Relaxed structures: Pm-3m ZrIr3(100) on Fm-3m SrO(100)

4 cells of ZrIr3(100) on 5 of SrO(100), with [001] along [01-3]; the film is strained by +3.2% and +3.2% in the plane and −2.4% along its normal. The learned potential PET-MAD placed the film on the substrate, for up to three pairs of terminations. DFT then relaxed up to 6 Å on each side of the interface, with the rest of the substrate held and the rest of the film rigid, and the same atoms of each slab alone.

The interface (36 Ir, 35 O, 35 Sr and 12 Zr atoms), relaxed in r2SCAN+rVV10:
118
Lattice="3.6408 7.2816 0 -7.2816 3.6408 0 0 0 40.96" pbc="T T F"
Sr 0 0 6.701
Sr -3.641 3.641 6.701
Sr 0 3.641 6.701
Sr -3.641 7.282 6.701
Sr 0 7.282 6.701
O -1.821 1.816 6.772
O -5.462 5.457 6.772
O -1.822 5.457 6.772
O 1.819 5.457 6.772
O -1.822 9.098 6.772
O -0.001 0.001 9.252
Sr -1.82 1.822 9.251
O -3.642 3.642 9.252
O -0.001 3.642 9.252
Sr -5.461 5.463 9.251
Sr -1.82 5.463 9.251
Sr 1.821 5.463 9.251
O -3.642 7.283 9.252
O -0.001 7.283 9.252
Sr -1.82 9.104 9.251
Sr 0 0 11.832
O -1.82 1.82 11.832
Sr -3.641 3.641 11.832
Sr 0 3.641 11.832
O -5.461 5.461 11.832
O -1.82 5.461 11.832
O 1.82 5.461 11.832
Sr -3.641 7.282 11.832
Sr 0 7.282 11.832
O -1.82 9.102 11.832
O 0 0 14.407
Sr -1.82 1.82 14.407
O -3.641 3.641 14.407
O 0 3.641 14.407
Sr -5.461 5.461 14.407
Sr -1.82 5.461 14.407
Sr 1.82 5.461 14.407
O -3.641 7.282 14.407
O 0 7.282 14.407
Sr -1.82 9.102 14.407
Sr 0 0 16.981
O -1.82 1.82 16.981
Sr -3.641 3.641 16.981
Sr 0 3.641 16.981
O -5.461 5.461 16.981
O -1.82 5.461 16.981
O 1.82 5.461 16.981
Sr -3.641 7.282 16.981
Sr 0 7.282 16.981
O -1.82 9.102 16.981
Sr -1.819 9.102 19.445
O -0.009 0.026 19.544
O -3.613 3.651 19.544
O -3.666 7.271 19.544
O 0.011 7.255 19.544
Sr -1.809 1.799 19.576
O 0.001 3.641 19.568
Sr -5.438 5.471 19.576
Sr -1.841 5.451 19.576
Sr 1.811 5.483 19.576
O -1.818 9.101 21.764
Sr -3.675 3.5 22.133
Sr -7.139 3.604 22.133
Sr 0.002 3.64 22.124
Sr -0.138 7.317 22.133
Sr -3.603 7.421 22.133
O -1.701 1.738 22.203
O -1.899 5.343 22.203
O 1.706 5.543 22.203
O -5.377 5.578 22.203
Ir -1.333 1.359 24.386
Ir -2.277 4.977 24.385
Ir -4.997 5.943 24.386
Ir 1.342 5.921 24.385
Ir 0.004 3.641 24.997
Ir -4.568 3.485 25.055
Ir -2.704 7.435 25.055
Ir -0.15 8.212 25.055
Ir -3.482 9.989 25.055
Zr -2.369 2.851 26.515
Zr -6.489 4.908 26.514
Zr -0.784 6.013 26.515
Zr -4.905 8.069 26.514
Ir -3.636 5.46 26.639
Ir 1.825 7.28 26.639
Ir -1.814 9.101 26.945
Ir -4.52 3.705 28.466
Ir -2.752 7.215 28.466
Ir 0.071 8.164 28.466
Ir -3.701 10.037 28.465
Ir -0.899 1.838 28.579
Ir -1.797 4.543 28.579
Ir 0.909 5.442 28.579
Ir -5.473 6.376 28.579
Zr -2.728 2.73 30.401
Ir 0.007 3.639 30.446
Zr -6.369 4.55 30.401
Ir -3.634 5.46 30.446
Zr -0.908 6.371 30.401
Ir 1.827 7.28 30.446
Zr -4.549 8.191 30.401
Ir -1.813 9.1 30.446
Ir -0.902 1.82 32.392
Ir -4.543 3.641 32.392
Ir -1.812 4.547 32.389
Ir 0.918 5.461 32.392
Ir -5.453 6.367 32.389
Ir -2.723 7.281 32.392
Ir 0.008 8.187 32.389
Ir -3.633 10.008 32.389
Zr -2.725 2.73 34.249
Ir 0.011 3.636 34.209
Zr -6.366 4.551 34.249
Ir -3.63 5.456 34.209
Zr -0.905 6.371 34.249
Ir 1.831 7.277 34.209
Zr -4.546 8.191 34.249
Ir -1.81 9.097 34.209

The strained slab of Pm-3m ZrIr3(100) alone (36 Ir and 12 Zr atoms), relaxed in r2SCAN+rVV10:
48
Lattice="3.6408 7.2816 0 -7.2816 3.6408 0 0 0 23.04" pbc="T T F"
Ir -0.906 1.814 6.796
Ir -4.547 3.637 6.796
Ir -1.815 4.556 6.796
Ir 0.918 5.454 6.795
Ir -5.455 6.375 6.796
Ir -2.721 7.274 6.796
Ir 0.009 8.193 6.796
Ir -3.631 10.017 6.796
Zr -2.724 2.731 8.601
Ir 0.006 3.639 8.553
Zr -6.364 4.552 8.602
Ir -3.635 5.46 8.554
Zr -0.902 6.371 8.602
Ir 1.827 7.279 8.554
Zr -4.543 8.192 8.601
Ir -1.813 9.1 8.553
Ir -0.904 1.82 10.546
Ir -4.545 3.64 10.546
Ir -1.813 4.549 10.546
Ir 0.917 5.46 10.546
Ir -5.454 6.37 10.546
Ir -2.724 7.281 10.546
Ir 0.007 8.19 10.546
Ir -3.633 10.01 10.546
Zr -2.727 2.73 12.394
Ir 0.008 3.639 12.439
Zr -6.368 4.55 12.394
Ir -3.632 5.46 12.439
Zr -0.906 6.371 12.394
Ir 1.829 7.28 12.439
Zr -4.547 8.191 12.394
Ir -1.812 9.1 12.439
Ir -0.901 1.82 14.385
Ir -4.542 3.641 14.385
Ir -1.811 4.547 14.383
Ir 0.919 5.461 14.385
Ir -5.452 6.367 14.383
Ir -2.721 7.281 14.385
Ir 0.01 8.187 14.383
Ir -3.631 10.008 14.383
Zr -2.724 2.73 16.242
Ir 0.012 3.636 16.202
Zr -6.365 4.551 16.242
Ir -3.629 5.456 16.202
Zr -0.904 6.371 16.242
Ir 1.833 7.277 16.202
Zr -4.544 8.191 16.242
Ir -1.808 9.097 16.202

The interface (36 Ir, 35 O, 35 Sr and 12 Zr atoms), relaxed in r2SCAN+rVV10:
118
Lattice="3.6408 7.2816 0 -7.2816 3.6408 0 0 0 40.96" pbc="T T F"
Sr 0 0 6.77
O -1.821 1.816 6.841
Sr -3.641 3.641 6.77
Sr 0 3.641 6.77
O -5.462 5.457 6.841
O -1.822 5.457 6.841
O 1.819 5.457 6.841
Sr -3.641 7.282 6.77
Sr 0 7.282 6.77
O -1.822 9.098 6.841
O -0.001 0.001 9.321
Sr -1.82 1.822 9.32
O -3.642 3.642 9.321
O -0.001 3.642 9.321
Sr -5.461 5.463 9.32
Sr -1.82 5.463 9.32
Sr 1.821 5.463 9.32
O -3.642 7.283 9.321
O -0.001 7.283 9.321
Sr -1.82 9.104 9.32
Sr 0 0 11.901
O -1.82 1.82 11.901
Sr -3.641 3.641 11.901
Sr 0 3.641 11.901
O -5.461 5.461 11.901
O -1.82 5.461 11.901
O 1.82 5.461 11.901
Sr -3.641 7.282 11.901
Sr 0 7.282 11.901
O -1.82 9.102 11.901
O 0 0 14.476
Sr -1.82 1.82 14.476
O -3.641 3.641 14.476
O 0 3.641 14.476
Sr -5.461 5.461 14.476
Sr -1.82 5.461 14.476
Sr 1.82 5.461 14.476
O -3.641 7.282 14.476
O 0 7.282 14.476
Sr -1.82 9.102 14.476
Sr 0 0 17.05
O -1.82 1.82 17.05
Sr -3.641 3.641 17.05
Sr 0 3.641 17.05
O -5.461 5.461 17.05
O -1.82 5.461 17.05
O 1.82 5.461 17.05
Sr -3.641 7.282 17.05
Sr 0 7.282 17.05
O -1.82 9.102 17.05
O -3.641 7.282 19.548
Sr -1.82 1.82 19.593
O -3.714 3.61 19.6
O -7.208 3.672 19.6
O -0.031 3.714 19.6
Sr -1.897 5.447 19.616
Sr -5.475 5.538 19.616
Sr 1.898 5.475 19.616
O 0.031 7.208 19.6
Sr -1.807 9.025 19.616
O -1.82 1.82 22.077
Sr -3.84 3.31 22.149
Sr -0.33 3.841 22.149
Sr -7.081 3.971 22.149
Sr 0.331 7.082 22.149
Sr -3.64 7.282 22.23
O -2.345 5.14 22.348
O 2.346 5.782 22.348
O -5.781 5.986 22.348
O -1.499 8.577 22.348
Ir -1.82 1.821 24.384
Zr 1.133 2.567 24.546
Zr -2.567 4.772 24.546
Zr 2.568 6.15 24.546
Zr -1.131 8.355 24.546
Ir -5.46 3.641 24.998
Ir 0.001 5.461 24.998
Ir -3.64 7.282 25.073
Ir -0.112 0.909 26.45
Ir -3.527 2.732 26.451
Ir -0.908 3.527 26.45
Ir 0.91 7.395 26.45
Ir 1.785 4.506 26.617
Ir -4.505 5.425 26.617
Ir -1.783 6.416 26.617
Ir -2.775 9.138 26.617
Ir -1.82 1.82 28.511
Zr 0.876 2.695 28.492
Ir -5.46 3.64 28.542
Zr -2.694 4.516 28.492
Ir 0.001 5.461 28.542
Zr 2.695 6.407 28.492
Zr -0.874 8.228 28.492
Ir -3.64 7.281 28.605
Ir 0.001 0.91 30.379
Ir -3.639 2.731 30.379
Ir -0.91 3.64 30.38
Ir 1.822 4.551 30.379
Ir -4.551 5.461 30.38
Ir -1.819 6.372 30.379
Ir 0.91 7.281 30.38
Ir -2.731 9.101 30.38
Zr 0.914 2.735 32.307
Zr -2.726 4.555 32.307
Zr 2.735 6.375 32.307
Zr -0.906 8.196 32.307
Ir -1.82 1.821 32.359
Ir -5.461 3.641 32.359
Ir 0 5.461 32.359
Ir -3.64 7.282 32.359
Ir 0.003 0.916 34.098
Ir -3.638 2.736 34.098
Ir -0.906 3.635 34.099
Ir 1.824 4.556 34.098
Ir -4.547 5.455 34.099
Ir -1.817 6.377 34.098
Ir 0.914 7.276 34.099
Ir -2.727 9.096 34.099

The strained slab of Pm-3m ZrIr3(100) alone (36 Ir and 12 Zr atoms), relaxed in r2SCAN+rVV10:
48
Lattice="3.6408 7.2816 0 -7.2816 3.6408 0 0 0 23.04" pbc="T T F"
Ir -1.817 1.819 6.93
Zr 0.909 2.734 6.864
Ir -5.458 3.64 6.93
Zr -2.732 4.555 6.863
Ir 0.003 5.46 6.93
Zr 2.729 6.375 6.863
Ir -3.638 7.281 6.93
Zr -0.911 8.195 6.864
Ir 0.002 0.911 8.674
Ir -3.639 2.731 8.674
Ir -0.909 3.642 8.674
Ir 1.822 4.552 8.674
Ir -4.55 5.462 8.674
Ir -1.818 6.372 8.674
Ir 0.911 7.283 8.674
Ir -2.73 9.103 8.673
Zr 0.911 2.732 10.646
Zr -2.729 4.553 10.646
Zr 2.732 6.373 10.646
Zr -0.909 8.194 10.646
Ir -1.819 1.821 10.673
Ir -5.46 3.642 10.673
Ir 0.001 5.462 10.673
Ir -3.64 7.282 10.673
Ir 0.002 0.912 12.522
Ir -3.639 2.732 12.522
Ir -0.91 3.642 12.523
Ir 1.822 4.553 12.522
Ir -4.55 5.462 12.523
Ir -1.819 6.373 12.522
Ir 0.911 7.283 12.523
Ir -2.73 9.103 12.523
Zr 0.915 2.736 14.45
Zr -2.726 4.556 14.45
Zr 2.735 6.377 14.45
Zr -0.906 8.197 14.45
Ir -1.82 1.822 14.502
Ir -5.46 3.642 14.502
Ir 0.001 5.463 14.502
Ir -3.64 7.283 14.502
Ir 0.004 0.917 16.241
Ir -3.637 2.737 16.241
Ir -0.906 3.636 16.242
Ir 1.824 4.558 16.241
Ir -4.547 5.457 16.242
Ir -1.817 6.378 16.241
Ir 0.914 7.277 16.242
Ir -2.726 9.098 16.242
